Relaxed structures from a DFT study of these cases:
- perovskite CaTiO3 with 1 Ti for Ca and 1 Ca vacancy in 8 formula units; lowest arrangement found, stress-free
- rutile TiO2; stress-free

They can include metastable forms, forms that only their symmetry keeps from distorting, and reference structures, such as a clean host or a free molecule. Many lattices were held, and may come from another functional. Learned potentials proposed many of the starting structures, and made any amorphous part.

A crystal, started in the perovskite structure (Ca2Ti3O8), loosely relaxed in PBEsol with the lattice free:
{"group": "Pm", "cell": {"a": 7.467, "b": 7.551, "c": 7.675, "beta": 90.07}, "sites": [["Ca", "1a", 0.4978, 0, 0.4788], ["Ca", "1a", 0.9654, 0, 0.0219], ["Ca", "1a", 0.9973, 0, 0.5226], ["Ca", "1b", 0.4625, 0.5, 0.4827], ["Ca", "1b", 0.496, 0.5, 0.9868], ["Ca", "1b", 0.9938, 0.5, 0.0144], ["O", "1a", 0.2269, 0, 0.2994], ["O", "1a", 0.2794, 0, 0.682], ["O", "1a", 0.7202, 0, 0.6827], ["O", "1a", 0.7722, 0, 0.2939], ["O", "1b", 0.183, 0.5, 0.7736], ["O", "1b", 0.2768, 0.5, 0.2032], ["O", "1b", 0.7229, 0.5, 0.197], ["O", "1b", 0.8182, 0.5, 0.7694], ["O", "2c", 0.0002, 0.1957, 0.7799], ["O", "2c", 0.1786, 0.3187, 0.4931], ["O", "2c", 0.2917, 0.2257, 0.9957], ["O", "2c", 0.4978, 0.3033, 0.7086], ["O", "2c", 0.4993, 0.2449, 0.3136], ["O", "2c", 0.7129, 0.2239, 0.9919], ["O", "2c", 0.8245, 0.3155, 0.4912], ["O", "2c", 0.9991, 0.2563, 0.1887], ["Ti", "1b", 0.0056, 0.5, 0.5758], ["Ti", "2c", 0.2425, 0.2497, 0.2468], ["Ti", "2c", 0.2516, 0.2358, 0.765], ["Ti", "2c", 0.7399, 0.2413, 0.7614], ["Ti", "2c", 0.7479, 0.2567, 0.2624]]}

A crystal, started in the perovskite structure (Ca2Ti3O8), loosely relaxed in PBEsol with the lattice free:
{"group": "Pm", "cell": {"a": 7.53, "b": 7.523, "c": 7.645, "beta": 90.02}, "sites": [["Ca", "1a", 0.025, 0, 0.006], ["Ca", "1a", 0.4412, 0, 0.5012], ["Ca", "1a", 0.5215, 0, 0.0097], ["Ca", "1b", 0.4847, 0.5, 0.5034], ["Ca", "1b", 0.9305, 0.5, 0.0013], ["Ca", "1b", 0.9778, 0.5, 0.5084], ["O", "1a", 0.2168, 0, 0.7199], ["O", "1a", 0.2186, 0, 0.2791], ["O", "1a", 0.777, 0, 0.8218], ["O", "1a", 0.7792, 0, 0.1862], ["O", "1b", 0.3392, 0.5, 0.1924], ["O", "1b", 0.3409, 0.5, 0.8075], ["O", "1b", 0.7319, 0.5, 0.7033], ["O", "1b", 0.7354, 0.5, 0.3021], ["O", "2c", 0.0047, 0.2873, 0.2008], ["O", "2c", 0.005, 0.291, 0.7968], ["O", "2c", 0.2294, 0.309, 0.4978], ["O", "2c", 0.2907, 0.2055, 0.999], ["O", "2c", 0.5058, 0.2103, 0.7016], ["O", "2c", 0.5068, 0.2086, 0.2966], ["O", "2c", 0.6666, 0.3172, 0.0008], ["O", "2c", 0.8054, 0.2115, 0.5025], ["Ti", "1b", 0.4969, 0.5, 0.0005], ["Ti", "2c", 0.2409, 0.2493, 0.2554], ["Ti", "2c", 0.2435, 0.2457, 0.7595], ["Ti", "2c", 0.7451, 0.2387, 0.735], ["Ti", "2c", 0.7473, 0.2395, 0.2714]]}

A crystal, started in the perovskite structure (Ca2Ti3O8), relaxed in PBEsol with the lattice free:
{"group": "Pmm2", "cell": {"a": 7.479, "b": 7.531, "c": 7.73}, "sites": [["Ca", "1a", 0, 0, 0.5197], ["Ca", "1b", 0, 0.5, 0.5012], ["Ca", "1b", 0, 0.5, 0.9286], ["Ca", "1c", 0.5, 0, 0.986], ["Ca", "1d", 0.5, 0.5, 0.4733], ["Ca", "1d", 0.5, 0.5, 0.9827], ["O", "2e", 0.234, 0, 0.7978], ["O", "2e", 0.3149, 0, 0.2282], ["O", "2f", 0.2282, 0.5, 0.312], ["O", "2f", 0.2689, 0.5, 0.7043], ["O", "2g", 0, 0.2175, 0.3089], ["O", "2g", 0, 0.2648, 0.6977], ["O", "2h", 0.5, 0.2445, 0.8132], ["O", "2h", 0.5, 0.2926, 0.2255], ["O", "4i", 0.2165, 0.2994, 0.0058], ["O", "4i", 0.322, 0.1806, 0.5084], ["Ti", "1c", 0.5, 0, 0.4185], ["Ti", "4i", 0.2414, 0.2571, 0.2319], ["Ti", "4i", 0.2582, 0.2391, 0.7392]]}

A crystal, started in the perovskite structure (Ca2Ti3O8), relaxed in r2SCAN+rVV10 with the lattice free:
{"group": "Pmm2", "cell": {"a": 7.483, "b": 7.542, "c": 7.737}, "sites": [["Ca", "1a", 0, 0, 0.5198], ["Ca", "1b", 0, 0.5, 0.5013], ["Ca", "1b", 0, 0.5, 0.9295], ["Ca", "1c", 0.5, 0, 0.9875], ["Ca", "1d", 0.5, 0.5, 0.4743], ["Ca", "1d", 0.5, 0.5, 0.9823], ["O", "2e", 0.2327, 0, 0.7977], ["O", "2e", 0.3145, 0, 0.2291], ["O", "2f", 0.2278, 0.5, 0.3106], ["O", "2f", 0.2694, 0.5, 0.7049], ["O", "2g", 0, 0.2173, 0.3082], ["O", "2g", 0, 0.2652, 0.6976], ["O", "2h", 0.5, 0.2435, 0.8124], ["O", "2h", 0.5, 0.2922, 0.2245], ["O", "4i", 0.2165, 0.2986, 0.0055], ["O", "4i", 0.3213, 0.1813, 0.5083], ["Ti", "1c", 0.5, 0, 0.42], ["Ti", "4i", 0.2413, 0.2568, 0.2317], ["Ti", "4i", 0.2579, 0.2388, 0.7399]]}

A crystal, started in the perovskite structure (Ca2Ti3O8), relaxed in LDA with the lattice free:
{"group": "Pmm2", "cell": {"a": 7.424, "b": 7.469, "c": 7.614}, "sites": [["Ca", "1a", 0, 0, 0.5241], ["Ca", "1b", 0, 0.5, 0.5012], ["Ca", "1b", 0, 0.5, 0.9299], ["Ca", "1c", 0.5, 0, 0.9845], ["Ca", "1d", 0.5, 0.5, 0.4737], ["Ca", "1d", 0.5, 0.5, 0.9836], ["O", "2e", 0.2327, 0, 0.7972], ["O", "2e", 0.3151, 0, 0.2254], ["O", "2f", 0.2284, 0.5, 0.3125], ["O", "2f", 0.2695, 0.5, 0.7025], ["O", "2g", 0, 0.2174, 0.3111], ["O", "2g", 0, 0.2663, 0.698], ["O", "2h", 0.5, 0.2446, 0.8129], ["O", "2h", 0.5, 0.2932, 0.2249], ["O", "4i", 0.2168, 0.3003, 0.0044], ["O", "4i", 0.3217, 0.1806, 0.5064], ["Ti", "1c", 0.5, 0, 0.4179], ["Ti", "4i", 0.2417, 0.2563, 0.234], ["Ti", "4i", 0.2575, 0.2403, 0.7409]]}
